Relaxed point defects in Zn2SnSiAs4 (I-4)

Each is one defect in a periodic cell, named by the atoms that it adds and removes. Nearby atoms may have rearranged, and its site needn't be the most stable one. Unless it was free, the lattice is the bulk crystal's, which may come from another functional.

One interstitial H atom (As24HSi6Sn6Zn12, charge +1), relaxed in r2SCAN+rVV10:
49
Lattice="2.8548 -8.5643 -5.6575 2.8548 8.5643 -5.6575 8.5643 -2.8548 5.6575" pbc="T T T"
Zn 5.725 0.004 -11.274
Zn 5.712 -2.878 -8.458
Si 8.657 -0.107 -8.492
H 6.584 1.95 -7.926
As 4.151 -1.467 -7.162
As 7.24 -4.26 -7.117
As 9.905 -1.529 -7.109
As 4.084 4.311 -7.069
As 7.493 1.235 -6.919
Sn 5.702 -5.743 -5.635
Zn 8.543 -2.879 -5.599
Sn 5.632 -0.063 -5.571
Sn 11.4 0.01 -5.647
As 4.293 -4.135 -4.158
As 7.179 -7.257 -4.124
As 9.962 -4.166 -4.112
As 7.165 -1.545 -4.106
As 12.854 -1.546 -4.14
As 9.972 1.544 -4.103
As 4.244 1.557 -4.111
As 7.143 4.182 -4.119
As 4.249 7.237 -4.118
Zn 2.526 -5.366 -3.076
Zn 8.57 -5.714 -2.796
Si 5.709 -2.839 -2.767
Si 11.396 -2.835 -2.78
Zn 2.842 -0.001 -2.808
Zn 8.555 0.015 -2.791
Si 5.709 2.86 -2.779
Si 11.391 2.903 -2.777
Zn 8.583 5.694 -2.808
As 10.103 -7.106 -1.472
As 7.034 -4.305 -1.482
As 4.392 -1.378 -1.475
As 10.093 -1.382 -1.468
As 1.3 1.388 -1.482
As 7.02 1.403 -1.469
As 10.088 4.337 -1.451
Zn 11.404 -5.694 0.025
Sn 2.862 -2.834 0.025
Sn 8.561 -2.845 0.036
Zn 5.718 0 0.031
Sn 8.553 2.86 0.037
Zn 5.777 -5.617 0.101
Zn 11.38 -0.016 0.068
As 10.011 -4.393 1.534
As 7.101 -1.314 1.532
As 10.002 1.318 1.543
Si 8.552 0 2.866

One interstitial H atom (As24HSi6Sn6Zn12, charge -1), loosely relaxed in r2SCAN+rVV10:
49
Lattice="2.8548 -8.5643 -5.6575 2.8548 8.5643 -5.6575 8.5643 -2.8548 5.6575" pbc="T T T"
Zn 5.712 -2.862 -8.549
Si 8.206 -0.338 -8.127
As 7.262 -4.218 -7.161
As 4.202 -1.417 -7.189
H 7.324 -1.185 -7.223
As 7.231 1.574 -7.154
As 4.195 4.266 -7.206
As 10.008 -1.526 -7.133
Zn 2.881 -2.811 -5.693
Sn 5.721 0.078 -5.674
Zn 2.885 2.882 -5.668
Sn 5.795 -5.74 -5.615
Zn 8.635 -2.862 -5.642
As 4.207 7.2 -4.274
As 4.302 -4.123 -4.214
As 7.186 -1.506 -4.193
As 12.901 -1.533 -4.166
As 9.984 1.559 -4.186
As 7.17 4.199 -4.172
As 9.97 -4.204 -4.119
As 4.242 1.571 -4.136
As 7.01 -7.38 -4.033
Zn 8.493 -5.801 -2.904
Zn 2.886 -5.648 -2.9
Zn 8.56 0.029 -2.852
Si 5.735 -2.808 -2.849
Si 11.435 -2.842 -2.836
Zn 2.849 0.025 -2.811
Si 5.71 2.895 -2.826
As 10.121 -7.075 -1.529
As 7.05 -4.283 -1.542
As 4.438 -1.354 -1.514
As 10.137 -1.361 -1.534
As 1.33 1.446 -1.496
As 7.011 1.419 -1.512
As 10.117 4.324 -1.547
Sn 2.887 -2.835 -0.055
Sn 8.608 -8.548 -0.017
Zn 5.737 -5.651 -0.004
Sn 8.591 -2.825 -0.041
Sn 8.568 2.877 -0.022
Zn 5.655 0.106 0.068
As 10.037 -4.368 1.484
As 7.14 -1.276 1.452
As 10.011 1.315 1.47
Si 8.583 -5.693 2.807
Zn 5.774 -2.838 2.756
Si 8.576 0.015 2.822
Zn 8.561 -2.826 5.609

One interstitial H atom (As24HSi6Sn6Zn12, atomic moments summing to 0.4 μB), loosely relaxed in r2SCAN+rVV10:
49
Lattice="2.8548 -8.5643 -5.6575 2.8548 8.5643 -5.6575 8.5643 -2.8548 5.6575" pbc="T T T"
Zn 5.746 -2.868 -8.51
H 6.693 2.095 -7.946
As 7.29 -4.239 -7.189
As 4.169 -1.477 -7.206
As 9.955 -1.51 -7.12
As 4.147 4.315 -7.088
As 7.513 1.26 -6.987
Sn 5.75 -5.716 -5.666
Zn 8.575 -2.863 -5.641
Sn 5.658 -0.054 -5.627
Zn 2.855 2.851 -5.637
As 7.216 -7.276 -4.171
As 4.298 -4.117 -4.197
As 12.891 -1.559 -4.171
As 7.179 -1.548 -4.152
As 9.978 -4.169 -4.149
As 10.011 1.543 -4.12
As 4.269 1.561 -4.15
As 7.208 4.165 -4.138
As 4.292 7.251 -4.146
Zn 2.542 -5.36 -3.127
Si 5.851 -8.665 -2.856
Zn 8.583 -5.72 -2.841
Si 5.731 -2.835 -2.803
Si 11.421 -2.84 -2.82
Zn 2.862 0.006 -2.85
Zn 8.581 -0.001 -2.837
Si 5.743 2.862 -2.824
As 10.136 -7.086 -1.529
As 7.049 -4.316 -1.519
As 4.432 -1.352 -1.536
As 10.125 -1.381 -1.514
As 1.334 1.407 -1.525
As 7.052 1.394 -1.516
As 10.136 4.337 -1.481
Sn 8.613 -8.532 0.005
Zn 11.421 -5.693 -0.011
Sn 2.928 -2.823 0.008
Sn 8.587 -2.846 0.004
Zn 0.065 0.016 0.006
Zn 5.755 0.002 -0.013
Sn 8.579 2.863 -0.005
Zn 5.818 -5.647 0.075
As 10.044 -4.406 1.499
As 7.118 -1.304 1.501
As 10.029 1.32 1.499
Zn 5.766 -2.865 2.843
Si 8.576 0.014 2.827
Si 8.59 -5.677 2.863
